Relaxed structures: P-43n Ag3PO4(100) on I4/mmm Sr3Ti2O7(001)

2 cells of Ag3PO4(100) on 5 of Sr3Ti2O7(001), with [011] along [2-10]; the film is strained by +3.0% and +3.0% in the plane and −3.8% along its normal. The learned potential PET-MAD placed the film on the substrate, for up to three pairs of terminations. DFT then relaxed up to 6 Å on each side of the interface, with the rest of the substrate held and the rest of the film rigid, and the same atoms of each slab alone.

The interface (48 Ag, 134 O, 16 P, 30 Sr and 20 Ti atoms), relaxed in r2SCAN+rVV10:
248
Lattice="3.896 7.7921 0 -7.7921 3.896 0 0 0 56" pbc="T T F"
O -3.9 3.893 7.093
O -0.004 3.893 7.093
O -3.9 7.789 7.093
O -0.004 7.789 7.093
O 3.892 7.789 7.093
Sr -1.94 1.952 7.293
Sr -5.836 5.848 7.293
Sr -1.94 5.848 7.293
Sr 1.956 5.848 7.293
Sr -1.94 9.744 7.293
O -0.001 1.946 9.042
Ti -7.787 3.898 9.002
O -5.845 3.894 9.042
Ti -3.891 3.898 9.002
O -1.949 3.894 9.042
Ti 0.005 3.898 9.002
O 1.947 3.894 9.042
O -3.897 5.842 9.042
O -0.001 5.842 9.042
Ti -3.891 7.794 9.002
O -1.949 7.79 9.042
Ti 0.005 7.794 9.002
O 1.947 7.79 9.042
O -3.897 9.738 9.042
O -0.001 9.738 9.042
Sr -1.943 1.949 11.024
O -3.898 3.894 11.01
O -0.002 3.894 11.01
Sr -5.839 5.845 11.024
Sr -1.943 5.845 11.024
Sr 1.953 5.845 11.024
O -3.898 7.79 11.01
O -0.002 7.79 11.01
O 3.894 7.79 11.01
Sr -1.943 9.741 11.024
O -3.896 1.948 12.95
O 0 1.948 12.95
O -5.844 3.896 12.95
O -1.948 3.896 12.95
O 1.948 3.896 12.95
O -3.896 5.844 12.95
O 0 5.844 12.95
O -1.948 7.792 12.95
O 1.948 7.792 12.95
O -3.896 9.74 12.95
Ti 0 0 12.979
Ti -3.896 3.896 12.979
Ti 0 3.896 12.979
Ti -3.896 7.792 12.979
Ti 0 7.792 12.979
Sr -1.948 1.948 14.747
Sr -5.844 5.844 14.747
Sr -1.948 5.844 14.747
Sr 1.948 5.844 14.747
Sr -1.948 9.74 14.747
O 0 0 14.936
O -3.896 3.896 14.936
O 0 3.896 14.936
O -3.896 7.792 14.936
O 0 7.792 14.936
O -1.948 1.948 17.222
O -5.844 5.844 17.222
O -1.948 5.844 17.222
O 1.948 5.844 17.222
O -1.948 9.74 17.222
Sr 0 0 17.411
Sr -3.896 3.896 17.411
Sr 0 3.896 17.411
Sr -3.896 7.792 17.411
Sr 0 7.792 17.411
O -3.896 1.948 19.208
Ti -1.948 1.948 19.179
O 0 1.948 19.208
O -5.844 3.896 19.208
O -1.948 3.896 19.208
O 1.948 3.896 19.208
Ti -5.844 5.844 19.179
O -3.896 5.844 19.208
Ti -1.948 5.844 19.179
O 0 5.844 19.208
Ti 1.948 5.844 19.179
O -1.948 7.792 19.208
O 1.948 7.792 19.208
O -3.896 9.74 19.208
Ti -1.948 9.74 19.179
O -1.979 2.004 21.135
O 1.923 5.814 21.106
Sr -3.899 7.821 21.149
Sr -3.887 3.867 21.174
Sr -0.019 3.904 21.158
O -5.79 5.806 21.177
O -1.981 5.819 21.198
Sr 0.021 7.827 21.166
Sr 3.873 7.779 21.154
O -1.904 9.757 21.169
O 0.019 1.941 23.018
O 1.932 7.793 22.993
O -3.893 9.74 23.021
O 1.935 3.875 23.079
Ti -5.88 5.844 23.078
O -0.026 5.837 23.114
Ti -1.939 5.88 23.117
Ti 1.938 5.864 23.111
O -1.945 7.788 23.082
O -3.899 1.961 23.213
Ti -1.935 1.958 23.187
O -5.85 3.892 23.198
O -1.944 3.919 23.221
O -3.9 5.831 23.208
Ti -1.948 9.736 23.171
Sr -3.954 7.8 24.835
O 1.983 5.898 24.934
Sr 3.83 7.724 24.925
O -1.783 1.8 24.997
Sr -3.889 3.959 24.971
Sr -0.003 3.957 24.957
Sr 0.128 7.833 25.03
O -5.948 5.897 25.139
O -2.085 9.639 25.102
O -1.907 5.972 25.23
O -2.451 3.637 27.238
Ag -6.115 5.885 27.189
O -4.548 8.181 27.212
O 0.79 4.989 27.263
Ag -2.139 8.802 27.252
O -4.903 3.595 27.437
Ag -1.644 6.065 27.405
O 0.223 9.183 27.405
O 2.65 6.749 27.53
P 2.213 5.278 27.799
P -3.614 2.858 27.879
Ag -3.091 11.179 28.174
Ag -0.475 3.611 28.451
Ag -4.139 6.679 29.114
Ag 1.548 8.159 29.141
O 2.201 5.022 29.343
O -3.477 2.852 29.433
O -6.095 5.464 29.351
O -0.46 6.825 29.442
O -2.571 8.218 29.679
O -0.753 2.001 29.965
Ag -2.572 4.528 30.379
P -1.429 7.508 30.434
P 0.659 1.712 30.495
Ag -4.372 10.268 30.489
Ag -5.336 2.888 30.803
Ag 0.371 4.977 30.838
O -7.202 4.236 31.244
O -2.018 6.372 31.364
O -0.723 8.5 31.386
O 1.153 2.798 31.473
Ag -4.294 6.716 32
Ag 1.55 8.664 32
O -2.194 3.193 32.569
O -4.447 4.395 32.568
O 1.397 6.343 32.568
O -4.142 9.037 32.569
Ag 0.06 3.384 33.428
Ag -6.715 4.226 33.429
Ag -0.871 6.174 33.429
Ag -1.888 9.228 33.428
P -3.322 3.794 33.45
P 2.522 5.742 33.45
O -3.892 2.648 34.325
O 1.952 4.596 34.325
O -2.755 4.937 34.331
O 3.089 6.885 34.331
Ag -4.293 6.718 34.877
Ag 1.551 8.665 34.877
O -0.571 2.417 35.436
O -6.072 5.177 35.429
O -0.228 7.125 35.429
O -2.519 8.261 35.436
P 0.577 1.848 36.31
Ag -4.833 3.294 36.332
Ag -1.779 4.308 36.337
Ag 1.011 5.242 36.332
P -1.371 7.692 36.31
Ag -3.727 10.152 36.337
O -0.021 0.718 37.19
O 1.176 2.972 37.194
O -1.969 6.562 37.19
O -0.772 8.816 37.194
Ag -4.294 6.716 37.755
Ag 1.55 8.664 37.755
O -2.194 3.193 38.324
O -4.447 4.395 38.323
O 1.397 6.343 38.323
O -4.142 9.037 38.324
Ag 0.06 3.384 39.183
P -3.322 3.794 39.205
Ag -6.715 4.226 39.184
P 2.522 5.742 39.205
Ag -0.871 6.174 39.184
Ag -1.888 9.228 39.183
O -3.892 2.648 40.081
O 1.952 4.596 40.081
O -2.755 4.937 40.086
O 3.089 6.885 40.086
Ag -4.293 6.718 40.632
Ag 1.551 8.665 40.632
O -0.571 2.417 41.191
O -6.072 5.177 41.184
O -0.228 7.125 41.184
O -2.519 8.261 41.191
P 0.577 1.848 42.066
Ag -4.833 3.294 42.087
Ag -1.779 4.308 42.092
Ag 1.011 5.242 42.087
P -1.371 7.692 42.066
Ag -3.727 10.152 42.092
O -0.021 0.718 42.945
O 1.176 2.972 42.949
O -1.969 6.562 42.945
O -0.772 8.816 42.949
Ag -4.294 6.716 43.51
Ag 1.55 8.664 43.51
O -4.391 4.48 44.097
O 1.446 6.196 44.087
O -4.014 9.012 44.126
O -2.103 3.334 44.162
Ag -6.515 4.031 44.943
Ag 0.149 3.567 44.969
P -3.295 3.863 45.006
P 2.626 5.724 44.976
Ag -0.92 6.188 44.999
Ag -1.88 9.105 45.14
O -3.907 2.682 45.777
O 3.154 6.926 45.786
O 2.151 4.591 45.966
O -2.76 4.949 46.008
Ag -2.081 1.163 46.182
O 0.218 1.694 46.352
O -0.287 7.84 46.482
Ag -4.068 6.836 46.703
Ag -1.424 3.938 47.449
Ag 0.882 5.53 47.509
Ag -3.383 10.174 47.641
O -2.427 8.196 47.738
P 0.702 1.709 47.838
O -5.56 5.359 47.87
P -0.938 7.885 47.902
Ag -4.719 3.397 48.053
O 0.307 3.047 48.459
O -0.007 0.528 48.605
O -0.652 6.548 48.609
O -0.263 9.074 48.698
Ag 1.832 8.716 48.881

The strained slab of P-43n Ag3PO4(100) alone (48 Ag, 64 O and 16 P atoms), relaxed in r2SCAN+rVV10:
128
Lattice="3.896 7.7921 0 -7.7921 3.896 0 0 0 35.84" pbc="T T F"
Ag -4.333 6.497 6.759
O -3.919 8.577 7.027
O -4.715 4.424 7.084
O 1.349 5.003 7.121
O -2.185 4.192 7.214
Ag -1.823 9.106 7.669
O -3.716 2.211 7.784
P -3.518 3.742 7.839
P 2.68 5.379 7.783
O 2.925 6.906 7.778
Ag -6.772 3.896 7.955
Ag 0.29 3.511 8.234
Ag -1.258 5.843 8.242
Ag 1.609 8.494 8.965
O -3.542 4.216 9.327
O -5.12 8.756 9.258
Ag -4.127 6.532 9.461
O -0.25 7.151 9.682
O -0.627 2.246 9.754
O -6.084 5.137 9.851
O -2.525 8.256 9.885
Ag -3.847 10.194 10.58
P 0.531 1.76 10.694
Ag -5.021 3.135 10.749
Ag -1.69 4.263 10.702
Ag 0.946 5.232 10.722
P -1.34 7.684 10.678
O -0.048 0.605 11.564
O 1.033 2.929 11.573
O -1.846 6.505 11.554
O -0.706 8.793 11.558
Ag -4.29 6.728 12.17
Ag 1.554 8.677 12.17
O -2.19 3.205 12.74
O -4.443 4.408 12.738
O 1.401 6.356 12.738
O -4.138 9.05 12.74
Ag 0.064 3.397 13.598
P -3.317 3.807 13.62
Ag -6.711 4.239 13.6
P 2.527 5.755 13.62
Ag -0.867 6.187 13.6
Ag -1.884 9.241 13.598
O -3.888 2.661 14.496
O 1.956 4.609 14.496
O -2.751 4.949 14.501
O 3.094 6.897 14.501
Ag -4.289 6.73 15.047
Ag 1.555 8.678 15.047
O -0.567 2.43 15.607
O -6.068 5.19 15.6
O -0.224 7.138 15.6
O -2.515 8.274 15.607
P 0.581 1.861 16.481
Ag -4.829 3.306 16.503
Ag -1.774 4.321 16.507
Ag 1.015 5.254 16.503
P -1.367 7.705 16.481
Ag -3.723 10.165 16.507
O -0.017 0.731 17.36
O 1.181 2.985 17.364
O -1.965 6.575 17.36
O -0.767 8.829 17.364
Ag -4.29 6.728 17.925
Ag 1.554 8.677 17.925
O -2.19 3.205 18.495
O -4.443 4.408 18.493
O 1.401 6.356 18.493
O -4.138 9.05 18.495
Ag 0.064 3.397 19.353
P -3.317 3.807 19.375
Ag -6.711 4.239 19.355
P 2.527 5.755 19.375
Ag -0.867 6.187 19.355
Ag -1.884 9.241 19.353
O -3.888 2.661 20.251
O 1.956 4.609 20.251
O -2.751 4.949 20.256
O 3.094 6.897 20.256
Ag -4.289 6.73 20.802
Ag 1.555 8.678 20.802
O -0.567 2.43 21.362
O -6.068 5.19 21.355
O -0.224 7.138 21.355
O -2.515 8.274 21.362
P 0.581 1.861 22.236
P -1.367 7.705 22.236
Ag -4.829 3.306 22.258
Ag -1.774 4.321 22.262
Ag 1.015 5.254 22.258
Ag -3.723 10.165 22.262
O -0.017 0.731 23.115
O 1.181 2.985 23.119
O -1.965 6.575 23.115
O -0.767 8.829 23.119
Ag -4.29 6.728 23.68
Ag 1.554 8.677 23.68
O -2.099 3.347 24.332
O -4.387 4.492 24.267
O 1.45 6.208 24.257
O -4.01 9.024 24.296
Ag 0.153 3.58 25.14
Ag -6.511 4.044 25.113
P 2.63 5.737 25.146
P -3.291 3.876 25.176
Ag -0.916 6.201 25.17
Ag -1.876 9.118 25.31
O -3.903 2.695 25.947
O 3.158 6.939 25.956
O 2.155 4.604 26.136
O -2.755 4.962 26.178
Ag -2.077 1.175 26.352
O 0.223 1.707 26.522
O -0.283 7.852 26.652
Ag -4.063 6.849 26.873
Ag -1.42 3.951 27.62
Ag 0.886 5.543 27.679
Ag -3.379 10.187 27.811
O -2.423 8.209 27.909
P 0.706 1.722 28.009
O -5.556 5.372 28.04
P -0.934 7.898 28.072
Ag -4.715 3.41 28.224
O 0.311 3.06 28.629
O -0.003 0.541 28.775
O -0.648 6.56 28.779
O -0.259 9.087 28.868
Ag 1.837 8.729 29.051
